Relaxed surfaces of AlCu3Zn2 (P-3m1)

Miller indices refer to the conventional cell with roughly a = 4.2 Å, c = 5.1 Å. A slab's termination, or an adsorbate's site, needn't be the most stable one. Unless it was free, the lattice is the bulk crystal's, which may come from another functional.

A (10-12) slab (5 Al, 15 Cu and 10 Zn atoms), relaxed in RPBE:
30
Lattice="4.2468 0 0 0 9.0087 0 0 0 22.6499" pbc="T T F"
Zn 2.123 8.963 6.948
Zn 2.123 3.022 6.988
Al 2.123 6.026 7.004
Cu 0 1.457 7.135
Cu 0 4.586 7.08
Cu 0 7.464 7.076
Al 0 3.025 9.135
Cu 2.123 1.484 9.186
Cu 2.123 4.54 9.212
Zn 0 6.02 9.221
Cu 2.123 7.486 9.239
Zn 0 8.965 9.196
Al 2.123 0 11.325
Cu 0 1.51 11.269
Zn 2.123 3.002 11.279
Cu 0 4.504 11.325
Zn 2.123 6.007 11.371
Cu 0 7.498 11.381
Cu 2.123 1.522 13.411
Zn 0 2.988 13.429
Cu 2.123 4.469 13.438
Zn 0 0.044 13.454
Al 0 5.983 13.515
Cu 2.123 7.525 13.464
Cu 0 7.552 15.515
Cu 0 1.545 15.574
Al 2.123 2.982 15.646
Cu 0 4.423 15.57
Zn 2.123 0.046 15.702
Zn 2.123 5.987 15.662

A (10-12) slab with H added as an adsorbate (10 Al, 30 Cu, 1 H and 20 Zn atoms), relaxed in RPBE with the first 36 atoms held:
61
Lattice="8.4936 0 0 0 9.0087 0 0 0 22.6499" pbc="T T F"
Zn 2.123 3.022 5.738
Zn 6.37 3.022 5.738
Zn 2.123 8.963 5.698
Zn 6.37 8.963 5.698
Cu 0 4.586 5.83
Cu 4.247 4.586 5.83
Al 2.123 6.026 5.754
Al 6.37 6.026 5.754
Cu 0 7.464 5.826
Cu 4.247 7.464 5.826
Cu 0 1.457 5.885
Cu 4.247 1.457 5.885
Cu 2.123 1.484 7.936
Cu 6.37 1.484 7.936
Al 0 3.025 7.885
Al 4.247 3.025 7.885
Zn 0 8.965 7.946
Zn 4.247 8.965 7.946
Cu 2.123 4.54 7.962
Cu 6.37 4.54 7.962
Zn 0 6.02 7.971
Zn 4.247 6.02 7.971
Cu 2.123 7.486 7.989
Cu 6.37 7.486 7.989
Cu 0 1.51 10.019
Cu 4.247 1.51 10.019
Zn 2.123 3.002 10.029
Zn 6.37 3.002 10.029
Al 2.123 0 10.075
Al 6.37 0 10.075
Cu 0 4.504 10.075
Cu 4.247 4.504 10.075
Zn 2.123 6.007 10.121
Zn 6.37 6.007 10.121
Cu 0 7.498 10.131
Cu 4.247 7.498 10.131
Zn 0.006 0.055 12.143
Zn 4.262 0.036 12.217
Cu 2.139 1.509 12.208
Cu 6.377 1.526 12.191
Zn 0.018 2.974 12.21
Zn 4.259 3.004 12.171
Cu 2.133 4.47 12.162
Cu 6.396 4.472 12.19
Al 4.26 5.967 12.237
Cu 2.128 7.533 12.249
Al 0.017 5.984 12.292
Cu 6.392 7.519 12.251
Cu 4.251 1.624 14.338
Cu 4.282 4.458 14.333
Cu 4.258 7.444 14.277
Cu 0.017 7.607 14.274
Zn 6.28 0.045 14.406
Cu 0.02 1.501 14.362
Al 2.144 3.032 14.385
Al 6.396 2.998 14.405
Cu 0.015 4.419 14.36
Zn 2.126 5.954 14.407
Zn 6.417 5.979 14.434
Zn 2.244 0.035 14.466
H 0.434 0.017 15.207

A (10-12) slab with H added as an adsorbate (10 Al, 30 Cu, 1 H and 20 Zn atoms), relaxed in RPBE with the first 36 atoms held:
61
Lattice="8.4936 0 0 0 9.0087 0 0 0 22.6499" pbc="T T F"
Zn 2.123 3.022 5.738
Zn 6.37 3.022 5.738
Zn 2.123 8.963 5.698
Zn 6.37 8.963 5.698
Cu 0 4.586 5.83
Cu 4.247 4.586 5.83
Al 2.123 6.026 5.754
Al 6.37 6.026 5.754
Cu 0 7.464 5.826
Cu 4.247 7.464 5.826
Cu 0 1.457 5.885
Cu 4.247 1.457 5.885
Cu 2.123 1.484 7.936
Cu 6.37 1.484 7.936
Al 0 3.025 7.885
Al 4.247 3.025 7.885
Zn 0 8.965 7.946
Zn 4.247 8.965 7.946
Cu 2.123 4.54 7.962
Cu 6.37 4.54 7.962
Zn 0 6.02 7.971
Zn 4.247 6.02 7.971
Cu 2.123 7.486 7.989
Cu 6.37 7.486 7.989
Cu 0 1.51 10.019
Cu 4.247 1.51 10.019
Zn 2.123 3.002 10.029
Zn 6.37 3.002 10.029
Al 2.123 0 10.075
Al 6.37 0 10.075
Cu 0 4.504 10.075
Cu 4.247 4.504 10.075
Zn 2.123 6.007 10.121
Zn 6.37 6.007 10.121
Cu 0 7.498 10.131
Cu 4.247 7.498 10.131
Cu 2.113 1.527 12.133
Zn 4.249 0.063 12.186
Cu 6.397 1.531 12.165
Zn 0.011 3.02 12.232
Zn 4.242 2.979 12.169
Cu 2.122 4.504 12.232
Cu 6.362 4.466 12.2
Al 8.479 5.974 12.182
Cu 2.123 7.491 12.246
Cu 6.37 7.521 12.247
Zn 0.011 0.016 12.271
Al 4.254 5.98 12.266
Cu 4.293 1.533 14.334
Cu 4.263 4.354 14.329
Cu 0.027 7.421 14.31
Cu 4.274 7.626 14.257
Zn 2.13 0.063 14.414
Cu 0.023 1.562 14.366
Al 2.144 2.955 14.372
Al 6.417 2.994 14.401
Cu 0.036 4.529 14.386
Zn 6.284 5.975 14.386
Zn 6.433 0.039 14.454
Zn 2.273 5.994 14.458
H 0.509 6.007 15.239

A (10-12) slab with H added as an adsorbate (10 Al, 30 Cu, 1 H and 20 Zn atoms), relaxed in RPBE with the first 36 atoms held:
61
Lattice="8.4936 0 0 0 9.0087 0 0 0 22.6499" pbc="T T F"
Zn 2.123 3.022 5.738
Zn 6.37 3.022 5.738
Zn 2.123 8.963 5.698
Zn 6.37 8.963 5.698
Cu 0 4.586 5.83
Cu 4.247 4.586 5.83
Al 2.123 6.026 5.754
Al 6.37 6.026 5.754
Cu 0 7.464 5.826
Cu 4.247 7.464 5.826
Cu 0 1.457 5.885
Cu 4.247 1.457 5.885
Cu 2.123 1.484 7.936
Cu 6.37 1.484 7.936
Al 0 3.025 7.885
Al 4.247 3.025 7.885
Zn 0 8.965 7.946
Zn 4.247 8.965 7.946
Cu 2.123 4.54 7.962
Cu 6.37 4.54 7.962
Zn 0 6.02 7.971
Zn 4.247 6.02 7.971
Cu 2.123 7.486 7.989
Cu 6.37 7.486 7.989
Cu 0 1.51 10.019
Cu 4.247 1.51 10.019
Zn 2.123 3.002 10.029
Zn 6.37 3.002 10.029
Al 2.123 0 10.075
Al 6.37 0 10.075
Cu 0 4.504 10.075
Cu 4.247 4.504 10.075
Zn 2.123 6.007 10.121
Zn 6.37 6.007 10.121
Cu 0 7.498 10.131
Cu 4.247 7.498 10.131
Zn 4.274 0.025 12.194
Zn 0.015 0.051 12.227
Cu 2.156 1.505 12.173
Cu 6.402 1.537 12.199
Zn 0.039 2.99 12.152
Zn 4.253 3 12.185
Cu 2.15 4.495 12.187
Cu 6.409 4.465 12.218
Al 4.272 5.993 12.244
Cu 2.133 7.516 12.23
Cu 6.398 7.518 12.19
Al 0.015 5.978 12.275
Cu 4.245 1.464 14.324
Al 2.209 2.996 14.337
Cu 8.488 4.412 14.342
Cu 4.247 4.531 14.342
Cu 0.001 7.538 14.285
Cu 4.216 7.531 14.28
Cu 8.492 1.575 14.351
Al 6.258 2.992 14.357
Zn 2.097 5.989 14.442
Zn 6.366 6.034 14.408
Zn 6.365 9.003 14.431
Zn 2.099 0.035 14.47
H 7.884 3.003 15.257

A (10-12) slab with H added as an adsorbate (10 Al, 30 Cu, 1 H and 20 Zn atoms), relaxed in RPBE with the first 36 atoms held:
61
Lattice="8.4936 0 0 0 9.0087 0 0 0 22.6499" pbc="T T F"
Zn 2.123 3.022 5.738
Zn 6.37 3.022 5.738
Zn 2.123 8.963 5.698
Zn 6.37 8.963 5.698
Cu 0 4.586 5.83
Cu 4.247 4.586 5.83
Al 2.123 6.026 5.754
Al 6.37 6.026 5.754
Cu 0 7.464 5.826
Cu 4.247 7.464 5.826
Cu 0 1.457 5.885
Cu 4.247 1.457 5.885
Cu 2.123 1.484 7.936
Cu 6.37 1.484 7.936
Al 0 3.025 7.885
Al 4.247 3.025 7.885
Zn 0 8.965 7.946
Zn 4.247 8.965 7.946
Cu 2.123 4.54 7.962
Cu 6.37 4.54 7.962
Zn 0 6.02 7.971
Zn 4.247 6.02 7.971
Cu 2.123 7.486 7.989
Cu 6.37 7.486 7.989
Cu 0 1.51 10.019
Cu 4.247 1.51 10.019
Zn 2.123 3.002 10.029
Zn 6.37 3.002 10.029
Al 2.123 0 10.075
Al 6.37 0 10.075
Cu 0 4.504 10.075
Cu 4.247 4.504 10.075
Zn 2.123 6.007 10.121
Zn 6.37 6.007 10.121
Cu 0 7.498 10.131
Cu 4.247 7.498 10.131
Zn 8.473 2.992 12.138
Zn 0.002 0.012 12.234
Zn 4.242 0.058 12.203
Cu 2.096 1.521 12.193
Cu 6.363 1.524 12.161
Zn 4.222 2.991 12.191
Cu 2.096 4.478 12.21
Cu 6.355 4.467 12.177
Cu 2.149 7.516 12.176
Cu 6.364 7.522 12.244
Al 4.244 5.973 12.27
Al 8.486 6 12.269
Cu 4.298 7.557 14.231
Cu 8.482 1.598 14.285
Cu 4.235 4.424 14.349
Cu 8.477 4.386 14.285
Cu 8.492 7.53 14.344
Zn 2.129 0.056 14.442
Cu 4.237 1.542 14.351
Al 2.124 2.993 14.425
Al 6.347 2.993 14.398
Zn 2.133 5.959 14.416
Zn 6.368 5.957 14.41
Zn 6.382 0.067 14.453
H 1.323 7.473 15.341

A (10-12) slab with CO added as an adsorbate (10 Al, 1 C, 30 Cu, 1 O and 20 Zn atoms), relaxed in RPBE with the first 36 atoms held:
62
Lattice="8.4936 0 0 0 9.0087 0 0 0 22.6499" pbc="T T F"
Zn 2.123 3.022 5.738
Zn 6.37 3.022 5.738
Zn 2.123 8.963 5.698
Zn 6.37 8.963 5.698
Cu 0 4.586 5.83
Cu 4.247 4.586 5.83
Al 2.123 6.026 5.754
Al 6.37 6.026 5.754
Cu 0 7.464 5.826
Cu 4.247 7.464 5.826
Cu 0 1.457 5.885
Cu 4.247 1.457 5.885
Cu 2.123 1.484 7.936
Cu 6.37 1.484 7.936
Al 0 3.025 7.885
Al 4.247 3.025 7.885
Zn 0 8.965 7.946
Zn 4.247 8.965 7.946
Cu 2.123 4.54 7.962
Cu 6.37 4.54 7.962
Zn 0 6.02 7.971
Zn 4.247 6.02 7.971
Cu 2.123 7.486 7.989
Cu 6.37 7.486 7.989
Cu 0 1.51 10.019
Cu 4.247 1.51 10.019
Zn 2.123 3.002 10.029
Zn 6.37 3.002 10.029
Al 2.123 0 10.075
Al 6.37 0 10.075
Cu 0 4.504 10.075
Cu 4.247 4.504 10.075
Zn 2.123 6.007 10.121
Zn 6.37 6.007 10.121
Cu 0 7.498 10.131
Cu 4.247 7.498 10.131
Cu 2.104 1.54 12.134
Cu 6.39 1.54 12.134
Zn 0 2.998 12.147
Zn 4.247 0.067 12.206
Zn 4.247 2.985 12.181
Cu 2.119 4.455 12.153
Cu 6.375 4.455 12.153
Cu 2.135 7.513 12.245
Cu 6.358 7.513 12.245
Al 0 6.009 12.293
Al 4.247 5.961 12.257
Zn 0 8.996 12.29
Cu 4.247 7.542 14.247
Cu 0 1.61 14.285
Cu 0 4.407 14.294
Zn 2.16 0.098 14.369
Zn 6.333 0.098 14.369
Cu 4.247 1.591 14.364
Al 2.123 2.997 14.395
Al 6.37 2.997 14.395
Cu 4.247 4.387 14.35
Zn 2.176 5.917 14.357
Zn 6.317 5.917 14.357
Cu 0 7.481 14.46
C 0 7.522 16.336
O 0 7.54 17.488

A (10-12) slab with CO added as an adsorbate (10 Al, 1 C, 30 Cu, 1 O and 20 Zn atoms), relaxed in RPBE with the first 36 atoms held:
62
Lattice="8.4936 0 0 0 9.0087 0 0 0 22.6499" pbc="T T F"
Zn 2.123 3.022 5.738
Zn 6.37 3.022 5.738
Zn 2.123 8.963 5.698
Zn 6.37 8.963 5.698
Cu 0 4.586 5.83
Cu 4.247 4.586 5.83
Al 2.123 6.026 5.754
Al 6.37 6.026 5.754
Cu 0 7.464 5.826
Cu 4.247 7.464 5.826
Cu 0 1.457 5.885
Cu 4.247 1.457 5.885
Cu 2.123 1.484 7.936
Cu 6.37 1.484 7.936
Al 0 3.025 7.885
Al 4.247 3.025 7.885
Zn 0 8.965 7.946
Zn 4.247 8.965 7.946
Cu 2.123 4.54 7.962
Cu 6.37 4.54 7.962
Zn 0 6.02 7.971
Zn 4.247 6.02 7.971
Cu 2.123 7.486 7.989
Cu 6.37 7.486 7.989
Cu 0 1.51 10.019
Cu 4.247 1.51 10.019
Zn 2.123 3.002 10.029
Zn 6.37 3.002 10.029
Al 2.123 0 10.075
Al 6.37 0 10.075
Cu 0 4.504 10.075
Cu 4.247 4.504 10.075
Zn 2.123 6.007 10.121
Zn 6.37 6.007 10.121
Cu 0 7.498 10.131
Cu 4.247 7.498 10.131
Cu 6.398 1.531 12.146
Zn 8.49 0.014 12.217
Cu 2.09 1.53 12.153
Zn 8.491 3.025 12.191
Cu 2.13 4.481 12.154
Cu 6.357 4.479 12.156
Al 4.244 5.96 12.222
Al 8.49 5.982 12.246
Cu 2.143 7.506 12.194
Cu 6.344 7.506 12.196
Zn 4.244 0.099 12.315
Zn 4.243 2.945 12.289
Cu 4.241 7.447 14.24
Cu 8.488 1.562 14.309
Al 2.085 3.049 14.336
Al 6.395 3.043 14.336
Cu 4.241 4.493 14.328
Cu 8.485 7.482 14.287
Zn 2.081 0.007 14.354
Zn 6.399 0.013 14.353
Cu 8.485 4.496 14.354
Zn 2.114 5.984 14.43
Zn 6.366 5.985 14.43
Cu 4.238 1.611 14.65
C 4.229 1.332 16.513
O 4.226 1.207 17.659
